Relaxed structures: P63/mmc Na3P(0001) on P63/mmc MoSe2(0001)

4 cells of Na3P(0001) on 9 of MoSe2(0001), with [2-1-10] along [11-20]; the film is strained by +1.3% and +1.3% in the plane and −0.1% along its normal. The learned potential PET-MAD placed the film on the substrate, for up to three pairs of terminations. DFT then relaxed up to 6 Å on each side of the interface, with the rest of the substrate held and the rest of the film rigid, and the same atoms of each slab alone.

The interface (36 Mo, 72 Na, 24 P and 72 Se atoms), relaxed in r2SCAN+rVV10:
204
Lattice="9.9299 0 0 -4.9649 8.5995 0 0 0 64" pbc="T T F"
Se 1.66 0.955 6.832
Se 4.97 0.955 6.832
Se 8.28 0.955 6.832
Se 0.005 3.822 6.832
Se 3.315 3.822 6.832
Se 6.625 3.822 6.832
Se -1.65 6.688 6.832
Se 1.66 6.688 6.832
Se 4.97 6.688 6.832
Mo 0.003 1.91 8.486
Mo 3.313 1.91 8.486
Mo 6.623 1.91 8.486
Mo -1.652 4.777 8.486
Mo 1.658 4.777 8.486
Mo 4.968 4.777 8.486
Mo -3.307 7.643 8.486
Mo 0.003 7.643 8.486
Mo 3.313 7.643 8.486
Se 1.657 0.954 10.135
Se 4.967 0.954 10.135
Se 8.277 0.954 10.135
Se 0.002 3.82 10.135
Se 3.312 3.82 10.135
Se 6.622 3.82 10.135
Se -1.653 6.687 10.135
Se 1.657 6.687 10.135
Se 4.967 6.687 10.135
Se 0 1.911 13.42
Se 3.31 1.911 13.42
Se 6.62 1.911 13.42
Se -1.655 4.777 13.42
Se 1.655 4.777 13.42
Se 4.965 4.777 13.42
Se -3.31 7.644 13.42
Se 0 7.644 13.42
Se 3.31 7.644 13.42
Mo 1.655 0.956 15.08
Mo 4.965 0.956 15.08
Mo 8.275 0.956 15.08
Mo 0 3.822 15.08
Mo 3.31 3.822 15.08
Mo 6.62 3.822 15.08
Mo -1.655 6.689 15.08
Mo 1.655 6.689 15.08
Mo 4.965 6.689 15.08
Se 0 1.911 16.739
Se 3.31 1.911 16.739
Se 6.62 1.911 16.739
Se -1.655 4.777 16.739
Se 1.655 4.777 16.739
Se 4.965 4.777 16.739
Se -3.31 7.644 16.739
Se 0 7.644 16.739
Se 3.31 7.644 16.739
Se 1.655 0.956 19.983
Se 4.965 0.956 19.983
Se 8.275 0.956 19.983
Se 0 3.822 19.983
Se 3.31 3.822 19.983
Se 6.62 3.822 19.983
Se -1.655 6.689 19.983
Se 1.655 6.689 19.983
Se 4.965 6.689 19.983
Mo 0 1.911 21.642
Mo 3.31 1.911 21.642
Mo 6.62 1.911 21.642
Mo -1.655 4.777 21.642
Mo 1.655 4.777 21.642
Mo 4.965 4.777 21.642
Mo -3.31 7.644 21.642
Mo 0 7.644 21.642
Mo 3.31 7.644 21.642
Se 1.655 0.956 23.302
Se 4.965 0.956 23.302
Se 8.275 0.956 23.302
Se 0 3.822 23.302
Se 3.31 3.822 23.302
Se 6.62 3.822 23.302
Se -1.655 6.689 23.302
Se 1.655 6.689 23.302
Se 4.965 6.689 23.302
Se 0.002 1.906 26.544
Se 6.612 1.905 26.544
Se 3.307 7.628 26.546
Se 3.307 1.906 26.564
Se -1.657 4.769 26.559
Se 1.655 4.767 26.566
Se 4.959 4.767 26.565
Se -3.311 7.633 26.56
Se -0.004 7.633 26.561
Mo 1.647 0.949 28.215
Mo 4.968 0.949 28.215
Mo 8.273 0.947 28.19
Mo -0.004 3.807 28.215
Mo 3.307 3.813 28.23
Mo 6.618 3.807 28.215
Mo -1.658 6.677 28.223
Mo 1.657 6.682 28.217
Mo 4.958 6.682 28.216
Se -0.012 1.896 29.873
Se 3.307 1.889 29.885
Se 6.627 1.895 29.873
Se -1.657 4.769 29.878
Se 1.641 4.774 29.887
Se 4.973 4.774 29.886
Se -3.309 7.634 29.875
Se -0.007 7.633 29.875
Se 3.307 7.647 29.873
Na -1.682 3.149 32.42
Na 3.31 3.792 32.36
Na -4.695 8.345 32.427
Na 1.346 8.353 32.426
Na 3.28 0.807 33.503
Na 0.734 5.222 33.526
Na 5.836 5.228 33.568
P 0.782 2.306 33.893
P 5.779 2.309 33.884
P 3.284 6.629 33.886
P -1.677 6.618 34.031
Na 8.248 0.881 34.607
Na 3.271 3.724 35.323
Na -1.647 3.962 35.361
Na 0.616 7.93 35.362
Na -3.96 7.959 35.358
Na 0.828 2.325 36.777
Na 5.742 2.334 36.766
Na 3.294 6.573 36.764
Na -1.685 6.612 36.889
Na 3.288 0.878 38.277
Na 8.252 0.878 38.277
P -1.677 3.744 38.277
P 3.288 3.744 38.277
Na 0.805 5.177 38.277
Na 5.77 5.177 38.277
P -4.16 8.043 38.277
P 0.805 8.043 38.277
Na 0.805 2.311 39.752
Na 5.77 2.311 39.752
Na -1.678 6.611 39.752
Na 3.287 6.611 39.752
Na -1.678 3.744 41.163
Na 3.287 3.744 41.163
Na -4.16 8.044 41.163
Na 0.805 8.044 41.163
Na 3.288 0.878 42.637
Na 8.252 0.878 42.637
P 0.805 2.311 42.638
P 5.77 2.311 42.638
Na 0.805 5.178 42.637
Na 5.77 5.178 42.637
P -1.677 6.611 42.638
P 3.288 6.611 42.638
Na -1.678 3.744 44.113
Na 3.287 3.744 44.113
Na -4.16 8.044 44.113
Na 0.805 8.044 44.113
Na 0.805 2.311 45.524
Na 5.77 2.311 45.524
Na -1.678 6.611 45.524
Na 3.287 6.611 45.524
Na 3.288 0.878 46.999
Na 8.252 0.878 46.999
P -1.677 3.744 46.999
P 3.288 3.744 46.999
Na 0.805 5.177 46.999
Na 5.77 5.177 46.999
P -4.16 8.043 46.999
P 0.805 8.043 46.999
Na 0.805 2.311 48.474
Na 5.77 2.311 48.474
Na -1.678 6.611 48.474
Na 3.287 6.611 48.474
Na -1.678 3.744 49.885
Na 3.287 3.744 49.885
Na -4.16 8.044 49.885
Na 0.805 8.044 49.885
Na 3.288 0.878 51.359
Na 8.252 0.878 51.359
P 0.805 2.311 51.359
P 5.77 2.311 51.359
Na 0.805 5.178 51.359
Na 5.77 5.178 51.359
P -1.677 6.611 51.359
P 3.288 6.611 51.359
Na -1.691 3.744 52.839
Na 3.274 3.744 52.839
Na -4.173 8.043 52.839
Na 0.792 8.043 52.839
Na 0.797 2.308 54.212
Na 5.762 2.308 54.212
Na -1.686 6.607 54.212
Na 3.279 6.607 54.212
Na 3.288 0.877 55.665
Na 8.253 0.877 55.665
P -1.678 3.745 55.736
P 3.287 3.745 55.736
Na 0.805 5.177 55.665
Na 5.77 5.177 55.665
P -4.161 8.045 55.736
P 0.804 8.045 55.736
Na 0.806 2.314 57.146
Na 5.771 2.314 57.146
Na -1.677 6.614 57.146
Na 3.288 6.614 57.146

The strained slab of P63/mmc Na3P(0001) alone (72 Na and 24 P atoms), relaxed in r2SCAN+rVV10:
96
Lattice="9.9299 0 0 -4.9649 8.5995 0 0 0 38.4" pbc="T T F"
Na -1.68 3.467 6.892
Na 3.316 3.747 6.878
Na -4.388 8.16 6.894
Na 1.03 8.162 6.896
Na 3.292 0.844 8.192
P 0.801 2.296 8.249
P 5.781 2.299 8.239
Na 0.789 5.178 8.189
Na 5.805 5.184 8.221
P 3.293 6.606 8.242
P -1.668 6.605 8.352
Na 8.255 0.865 8.677
Na 3.281 3.734 9.788
Na -1.658 3.887 9.798
Na -4.016 7.975 9.799
Na 0.673 7.957 9.8
Na 5.779 2.304 11.144
Na 3.294 6.609 11.145
Na 0.803 2.301 11.153
Na -1.675 6.601 11.239
Na 3.289 0.873 12.666
Na 8.254 0.873 12.666
P -1.675 3.739 12.666
P 3.29 3.739 12.666
Na 0.807 5.173 12.666
Na 5.772 5.173 12.666
P -4.158 8.039 12.666
P 0.807 8.039 12.666
Na 0.807 2.306 14.142
Na 5.772 2.306 14.142
Na -1.676 6.606 14.142
Na 3.289 6.606 14.142
Na -1.676 3.74 15.553
Na 3.289 3.74 15.553
Na -4.158 8.039 15.553
Na 0.807 8.039 15.553
Na 3.289 0.873 17.027
Na 8.254 0.873 17.027
P 0.807 2.307 17.027
P 5.772 2.307 17.027
Na 0.807 5.173 17.027
Na 5.772 5.173 17.027
P -1.676 6.606 17.027
P 3.289 6.606 17.027
Na -1.676 3.74 18.503
Na 3.289 3.74 18.503
Na -4.158 8.04 18.503
Na 0.807 8.04 18.503
Na 0.807 2.307 19.913
Na 5.772 2.307 19.913
Na -1.676 6.606 19.913
Na 3.289 6.606 19.913
Na 3.289 0.873 21.388
Na 8.254 0.873 21.388
P -1.675 3.739 21.388
P 3.29 3.739 21.388
Na 0.807 5.173 21.388
Na 5.772 5.173 21.388
P -4.158 8.039 21.388
P 0.807 8.039 21.388
Na 0.807 2.306 22.863
Na 5.772 2.306 22.863
Na -1.676 6.606 22.863
Na 3.289 6.606 22.863
Na -1.676 3.74 24.274
Na 3.289 3.74 24.274
Na -4.158 8.039 24.274
Na 0.807 8.039 24.274
Na 3.289 0.873 25.749
Na 8.254 0.873 25.749
P 0.807 2.307 25.749
P 5.772 2.307 25.749
Na 0.807 5.173 25.749
Na 5.772 5.173 25.749
P -1.676 6.606 25.749
P 3.289 6.606 25.749
Na -1.689 3.739 27.229
Na 3.276 3.739 27.229
Na -4.171 8.039 27.229
Na 0.794 8.039 27.229
Na 0.799 2.303 28.601
Na 5.764 2.303 28.601
Na -1.684 6.603 28.601
Na 3.281 6.603 28.601
Na 3.29 0.873 30.054
Na 8.255 0.873 30.054
P -1.676 3.741 30.126
P 3.289 3.741 30.126
Na 0.807 5.172 30.054
Na 5.772 5.172 30.054
P -4.159 8.041 30.126
P 0.806 8.041 30.126
Na 0.808 2.31 31.536
Na 5.773 2.31 31.536
Na -1.675 6.609 31.536
Na 3.29 6.609 31.536
